Relaxed structures from a DFT study of the aqueous cleavage of the Si-O bond of SiF3-OSi(OH)3 (a cluster model of SiO2) by NH3; 3 further explicit waters

They can include metastable forms and fragments. Learned potentials proposed many of the starting structures.

The reactants' complex (3 F, 12 H, 1 N, 7 O and 2 Si atoms, singlet), relaxed in B3LYP-D4 in a continuum of water:
25
pbc="F F F"
O 1.514 0.825 -0.601
Si 1.008 -0.416 -1.441
O -0.502 -0.254 -2.071
O 1.982 -0.898 -2.682
O 0.991 -1.79 -0.486
Si 0.327 -3.047 0.177
F 0.622 -3.136 1.734
F 0.89 -4.4 -0.439
F -1.248 -3.111 -0.004
N -0.169 2.852 -0.303
O -2.205 0.835 -0.236
O -1.229 -0.461 1.913
O 1.296 0.537 2.018
H 0.574 2.081 -0.448
H -1.19 0.127 -1.472
H 2.281 -0.215 -3.299
H -1.088 2.377 -0.245
H -0.168 3.51 -1.089
H 0.01 3.368 0.564
H -1.942 0.352 0.594
H -3.167 0.745 -0.313
H -1.673 -0.279 2.755
H -0.307 -0.108 2.022
H 1.941 -0.117 2.324
H 1.452 0.623 1.029

The products' complex (3 F, 12 H, 1 N, 7 O and 2 Si atoms, singlet), relaxed in B3LYP-D4 in a continuum of water:
25
pbc="F F F"
O 0.859 -2.647 -0.255
Si 0.325 -1.918 1.127
O 1.209 -0.598 1.501
O 0.535 -2.888 2.43
O -1.22 -1.573 0.774
Si 0.165 0.947 -2.018
F -0.918 -0.211 -2.411
F 0.9 1.706 -3.263
F -1.04 2.107 -1.969
N 1.522 -0.422 -2.177
O -2.345 0.565 1.892
O -0.792 2.77 1.188
O 0.661 1.199 -0.469
H 1.689 -3.145 -0.212
H 1.144 0.121 0.828
H 0.085 -3.745 2.449
H 1.341 -1.237 -1.57
H 2.455 -0.071 -1.936
H 1.585 -0.783 -3.134
H -3.249 0.716 1.578
H -1.655 -0.78 1.196
H -1.846 1.378 1.646
H -0.284 3.133 1.932
H 0.136 1.847 0.066
H -1.263 3.529 0.808

An intermediate (3 F, 12 H, 1 N, 7 O and 2 Si atoms, singlet), relaxed in B3LYP-D4 in a continuum of water:
25
pbc="F F F"
O 1.331 1.53 0.637
Si 1.61 0.672 -0.729
O 1.196 1.53 -2.051
O 3.215 0.392 -0.928
O 0.759 -0.716 -0.653
Si 0.784 -2.16 0.16
F -0.882 -2.38 -0.156
F 1.093 -3.529 -0.68
F 2.471 -2.026 0.485
N -2.225 0.125 -0.06
O 0.445 -2.194 1.8
O -0.564 0.39 2.253
O -1.465 2.154 -1.973
H 0.665 1.182 1.278
H 0.257 1.831 -2.092
H 3.546 -0.372 -0.427
H -1.991 0.841 -0.777
H -1.778 0.374 0.846
H -1.858 -0.8 -0.337
H 1.239 -2.188 2.356
H -3.242 0.075 0.057
H -0.743 0.682 3.16
H -1.662 3.049 -1.652
H -1.916 2.091 -2.831
H -0.286 -0.552 2.313

An intermediate (3 F, 12 H, 1 N, 7 O and 2 Si atoms, singlet), relaxed in B3LYP-D4 in a continuum of water:
25
pbc="F F F"
O -3.466 0.614 0.78
Si -1.926 0.843 0.275
O -2.096 1.497 -1.202
O -1.17 1.806 1.356
O -1.08 -0.551 0.122
Si -0.388 -1.758 0.981
F -1.308 -1.511 2.359
F 0.988 -1.486 1.827
F -0.938 -3.288 0.853
N 0.744 -2.135 -0.53
O 1.979 0.46 -1.071
O 1.529 1.392 1.492
O 0.048 1.345 -2.797
H -3.607 0.375 1.708
H -1.315 1.448 -1.821
H 1.901 0.868 -0.176
H 0.199 -2.408 -1.354
H 1.414 -2.891 -0.357
H 1.288 -1.293 -0.795
H 0.782 1.029 -2.212
H 2.906 0.571 -1.331
H 2.085 2.092 1.87
H -0.189 1.728 1.437
H -0.065 0.646 -3.459
H 1.684 0.608 2.045

An intermediate (3 F, 12 H, 1 N, 7 O and 2 Si atoms, singlet), relaxed in B3LYP-D4 in a continuum of water:
25
pbc="F F F"
O -1.394 1.115 -2.064
Si -0.548 -0.316 -2.081
O 1.027 -0.066 -2.43
O -1.046 -1.242 -3.343
O -0.835 -0.984 -0.663
Si -0.366 -1.268 0.954
F -1.821 -0.68 1.57
F 1.219 -1.683 0.547
F -0.893 -2.864 0.952
N 0.17 -1.55 2.816
O 0.284 0.498 1.171
O -1.423 2.335 0.405
O 2.429 1.087 -0.34
H -1.361 1.673 -2.855
H 1.586 0.355 -1.737
H -1.983 -1.48 -3.39
H -1.033 3.222 0.365
H 0.867 -2.296 2.899
H 0.579 -0.713 3.239
H -0.627 -1.819 3.399
H 1.127 0.71 0.686
H -0.372 1.233 0.954
H -1.487 2.035 -0.533
H 2.628 2.034 -0.421
H 3.271 0.665 -0.102

An intermediate (3 F, 12 H, 1 N, 7 O and 2 Si atoms, singlet), relaxed in B3LYP-D4 in a continuum of water:
25
pbc="F F F"
O 0.78 -2.653 0.02
Si 1.283 -1.461 1.06
O 1.199 -2.162 2.539
O 2.842 -1.03 0.774
O 0.286 -0.237 0.838
Si 0.19 1.3 0.047
F 0.077 0.574 -1.536
F 0.321 2.181 1.492
F 1.903 1.361 -0.169
N 0.184 3.032 -0.883
O -0.972 -1.768 -1.697
O -2.852 -0.909 -0.325
O -1.56 1.341 0.093
H 1.222 -3.516 0.004
H 1.607 -1.703 3.288
H 2.895 -0.154 0.343
H -0.616 3.607 -0.608
H 0.133 2.921 -1.899
H 1.029 3.575 -0.685
H -0.335 -2.26 -1.088
H -0.537 -0.874 -1.816
H -1.831 -1.517 -1.107
H -2.959 -1.381 0.516
H -1.889 1.768 0.896
H -2.4 -0.033 -0.097

An intermediate (3 F, 12 H, 1 N, 7 O and 2 Si atoms, singlet), relaxed in B3LYP-D4 in a continuum of water:
25
pbc="F F F"
O 2.131 1.598 -0.212
Si 1.408 0.494 -1.134
O 0.613 1.097 -2.426
O 2.581 -0.491 -1.69
O 0.33 -0.43 -0.237
Si -1.473 -0.021 0.371
F -3.09 0.291 0.685
F -1.191 1.503 -0.289
F -1.559 -1.636 0.843
N -2.026 -0.63 -1.393
O 1.223 -2.584 0.821
O 1.106 2.235 2.12
O -0.886 0.496 1.897
H 1.745 1.879 0.674
H -0.153 1.663 -2.24
H 2.37 -1.129 -2.388
H -1.361 -1.278 -1.826
H -2.92 -1.124 -1.333
H -2.161 0.142 -2.053
H 0.493 -2.917 1.369
H 1.954 -2.427 1.44
H 0.705 -1.284 0.193
H 0.321 1.618 2.102
H -0.888 -0.195 2.574
H 0.73 3.129 2.134
